Crystal record: CaMg3Ta2N6 (P1)

This crystal was built from Mg2AsN3 (Cmc21; itself a constructed crystal) by replacing 25% of the Mg by Ca in an ordered pattern, then replacing As by Ta.

Method
Structure relaxed by r2SCAN in our DFT code. Also run on that structure: the hybrid HSE06 (VASP) and the hybrid HISS+SOC (our DFT code). Relaxed separately: PBEsol (our DFT code).

Computing times, on virtual CPUs of a shared AMD EPYC server
Method | k-points | One run
r2SCAN (our DFT code) | 5×5×5 | 1.8 min on 1 CPU
PBEsol (our DFT code) | 5×5×5 | 68 s on 1 CPU
SCAN (VASP) | 5×5×5 | not given
HLE17 (VASP) | 5×5×5 | not given
HISS+SOC (our DFT code) | 3×3×3 | 4.9 min on 2 CPUs
HSE06 (VASP) | 3×3×3 | not given
One run is the wall time to compute the 12-atom cell from scratch, at fixed geometry with those k-points, plus any analysis of its bands, orbitals and charges, which differs between methods.

HISS is a doubly range-separated hybrid on PBE, with exact exchange only at middle range.

Structure
Triclinic, P1 (No. 1), with a = 5.299 Å, b = 6.018 Å, c = 6.028 Å, α = 60.8°, β = 90.0°, γ = 90.0°
N (0.131, 0.345, 0.619), (0.626, 0.647, 0.351), (0.557, 0.331, 0.975), (0.106, 0.703, 0.018), (0.604, 0.024, 0.666), (0.107, 0.949, 0.369)
Ca (0.022, 0.330, 0.009)
Mg (0.499, 0.681, 0.989), (0.999, 0.993, 0.671), (0.500, 0.998, 0.340)
Ta (0.499, 0.332, 0.658), (0.001, 0.667, 0.334)

Ca has 4 N at 2.31 to 2.47 Å; Mg has 4 N at 2.04 to 2.20 Å; Ta has 4 N at 1.89 to 2.01 Å.

Properties
Band gap (eV): r2SCAN gives 3.41, HSE06 gives 4.14, PBEsol gives 2.96, HISS+SOC gives 4.66
Formation energy (eV/atom): r2SCAN gives −1.305, PBEsol gives −1.161
Volume per atom (Å³): r2SCAN gives 13.98, PBEsol gives 13.85
Mean static permittivity: r2SCAN gives 9.7, PBEsol gives 10.2
Bulk modulus (GPa): PBEsol gives 114
Harmonic-mean electron mass (m_e): r2SCAN gives 1.216, PBEsol gives 1.209
Harmonic-mean hole mass (m_e): PBEsol gives 2.04

In r2SCAN the gap is indirect; the valence edge is mainly N p.

Stability
At 0 K, r2SCAN finds no imaginary vibration at the zone centre.